Relaxed surfaces of ZrHf2N (C2/c)

Miller indices refer to the conventional cell with roughly a = 9.7 Å, b = 5.6 Å, c = 6.1 Å, beta = 122.0°. A slab's termination, or an adsorbate's site, needn't be the most stable one. Unless it was free, the lattice is the bulk crystal's, which may come from another functional.

A (310) slab with F added as an adsorbate (1 F, 32 Hf, 16 N and 16 Zr atoms), relaxed in r2SCAN with the first 33 atoms held:
65
Lattice="6.0972 0 0 -1.0097 18.647 0 0 0 24.9265" pbc="T T F"
N 1.968 0.314 7.061
N 3.816 16.419 7.267
Hf 2.84 18.366 7.289
Zr 4.478 3.064 7.389
N 1.24 7.236 7.397
Zr 0.948 12.262 7.355
Hf 1.934 15.289 7.449
Hf 5.433 6.076 7.477
Hf 0.143 9.101 7.487
Zr 1.4 2.197 7.666
Hf -0.348 17.508 7.69
Hf 2.396 5.388 7.799
Hf 3.181 8.26 7.799
Zr 4.04 11.42 7.767
Hf 4.984 14.58 7.756
N 4.289 4.739 8.777
N 0.773 13.98 8.75
Hf 5.418 1.053 9.716
Hf 0.119 4.108 9.732
Hf 2.684 13.393 9.728
Zr 3.567 16.617 9.722
Zr 1.021 7.314 9.831
N 1.26 2.153 9.874
Hf 1.903 10.343 9.861
N 3.816 11.482 9.978
Hf 2.435 0.276 10.135
Hf 3.15 3.352 10.085
Hf -0.366 12.629 10.101
Zr 0.503 15.681 10.207
Zr 4.045 6.407 10.271
Hf 4.984 9.595 10.269
N 3.298 18.339 11.136
N 0.78 8.997 11.291
Zr 1.046 2.303 12.147
Zr 3.577 11.644 12.218
Hf -0.91 17.744 12.181
Hf 1.942 5.346 12.336
Hf 2.654 8.417 12.293
Hf 4.441 14.699 12.324
N 0.268 15.855 12.452
Zr 4.075 1.388 12.587
N 3.831 6.542 12.552
Hf 2.182 16.987 12.58
Hf 4.972 4.589 12.691
Hf -0.33 7.639 12.709
Zr 0.499 10.712 12.707
Hf 1.383 13.921 12.688
N 0.804 3.967 13.645
N 3.284 13.341 13.672
Hf 1.883 0.461 14.578
Hf 2.701 3.312 14.621
Zr 0.029 15.91 14.631
Hf 4.423 9.823 14.747
Hf 5.182 12.741 14.65
Zr 3.693 6.49 14.761
Hf 5.774 2.621 14.947
N 3.852 1.474 15.003
Zr 0.617 5.635 15.034
Hf 2.129 12.025 14.985
Hf 3.885 18.26 14.976
Hf 1.234 8.96 15.138
Zr 3.092 15.039 15.054
N 0.248 10.906 15.166
N 3.116 8.366 15.368
F 4.337 16.512 16.124

A (310) slab with F added as an adsorbate (1 F, 32 Hf, 16 N and 16 Zr atoms), relaxed in r2SCAN with the first 33 atoms held:
65
Lattice="6.0972 0 0 -1.0097 18.647 0 0 0 24.9265" pbc="T T F"
N 1.968 0.314 7.061
N 3.816 16.419 7.267
Hf 2.84 18.366 7.289
Zr 4.478 3.064 7.389
N 1.24 7.236 7.397
Zr 0.948 12.262 7.355
Hf 1.934 15.289 7.449
Hf 5.433 6.076 7.477
Hf 0.143 9.101 7.487
Zr 1.4 2.197 7.666
Hf -0.348 17.508 7.69
Hf 2.396 5.388 7.799
Hf 3.181 8.26 7.799
Zr 4.04 11.42 7.767
Hf 4.984 14.58 7.756
N 4.289 4.739 8.777
N 0.773 13.98 8.75
Hf 5.418 1.053 9.716
Hf 0.119 4.108 9.732
Hf 2.684 13.393 9.728
Zr 3.567 16.617 9.722
Zr 1.021 7.314 9.831
N 1.26 2.153 9.874
Hf 1.903 10.343 9.861
N 3.816 11.482 9.978
Hf 2.435 0.276 10.135
Hf 3.15 3.352 10.085
Hf -0.366 12.629 10.101
Zr 0.503 15.681 10.207
Zr 4.045 6.407 10.271
Hf 4.984 9.595 10.269
N 3.298 18.339 11.136
N 0.78 8.997 11.291
Zr 1.036 2.265 12.153
Zr 3.571 11.681 12.221
Hf -0.906 17.75 12.156
Hf 1.922 5.316 12.32
Hf 4.451 14.727 12.317
Hf 2.62 8.407 12.404
N 0.266 15.867 12.449
N 3.836 6.52 12.53
Zr 4.058 1.378 12.594
Hf 2.173 17.006 12.569
Hf 4.982 4.561 12.677
Hf -0.325 7.622 12.685
Zr 0.518 10.748 12.677
Hf 1.407 13.962 12.698
N 0.787 3.947 13.648
N 3.316 13.382 13.68
Hf 1.91 0.436 14.643
Hf 2.665 3.31 14.607
Zr 3.675 6.4 14.678
Hf 4.416 9.934 14.682
Hf 5.212 12.799 14.653
Zr 0.039 15.932 14.664
N 3.092 8.386 14.758
Hf 3.94 18.25 14.941
N 3.842 1.464 15.032
Hf 5.729 2.634 14.951
Hf 2.152 12.068 14.986
Zr 0.605 5.686 15.058
N 0.283 10.93 15.13
Zr 3.138 15.104 15.073
Hf 1.202 8.947 15.173
F 1.002 7.309 16.474

A (310) slab (32 Hf, 16 N and 16 Zr atoms), relaxed in r2SCAN with the first 33 atoms held:
64
Lattice="6.0972 0 0 -1.0097 18.647 0 0 0 24.9265" pbc="T T F"
N 1.968 0.314 7.061
N 3.816 16.419 7.267
Hf 2.84 18.366 7.289
Zr 4.478 3.064 7.389
N 1.24 7.236 7.397
Zr 0.948 12.262 7.355
Hf 1.934 15.289 7.449
Hf 5.433 6.076 7.477
Hf 0.143 9.101 7.487
Zr 1.4 2.197 7.666
Hf -0.348 17.508 7.69
Hf 2.396 5.388 7.799
Hf 3.181 8.26 7.799
Zr 4.04 11.42 7.767
Hf 4.984 14.58 7.756
N 4.289 4.739 8.777
N 0.773 13.98 8.75
Hf 5.418 1.053 9.716
Hf 0.119 4.108 9.732
Hf 2.684 13.393 9.728
Zr 3.567 16.617 9.722
Zr 1.021 7.314 9.831
N 1.26 2.153 9.874
Hf 1.903 10.343 9.861
N 3.816 11.482 9.978
Hf 2.435 0.276 10.135
Hf 3.15 3.352 10.085
Hf -0.366 12.629 10.101
Zr 0.503 15.681 10.207
Zr 4.045 6.407 10.271
Hf 4.984 9.595 10.269
N 3.298 18.339 11.136
N 0.78 8.997 11.291
Zr 1.042 2.283 12.154
Zr 3.575 11.656 12.219
Hf -0.906 17.741 12.157
Hf 1.936 5.336 12.342
Hf 2.653 8.414 12.29
Hf 4.443 14.708 12.325
N 0.26 15.854 12.448
Zr 4.067 1.375 12.595
N 3.827 6.535 12.551
Hf 2.174 16.992 12.565
Hf 4.965 4.58 12.694
Hf -0.331 7.637 12.71
Zr 0.509 10.718 12.706
Hf 1.392 13.943 12.698
N 0.797 3.949 13.648
N 3.303 13.357 13.674
Hf 1.905 0.428 14.62
Hf 2.691 3.299 14.628
Hf 4.421 9.827 14.74
Hf 5.189 12.756 14.671
Zr 0.038 15.92 14.66
Zr 3.688 6.495 14.759
Hf 5.752 2.611 14.947
Hf 3.934 18.232 14.94
N 3.847 1.45 15.027
Zr 0.608 5.621 15.038
Hf 2.141 12.05 14.979
Hf 1.228 8.965 15.14
Zr 3.127 15.071 15.074
N 0.261 10.915 15.16
N 3.11 8.377 15.361
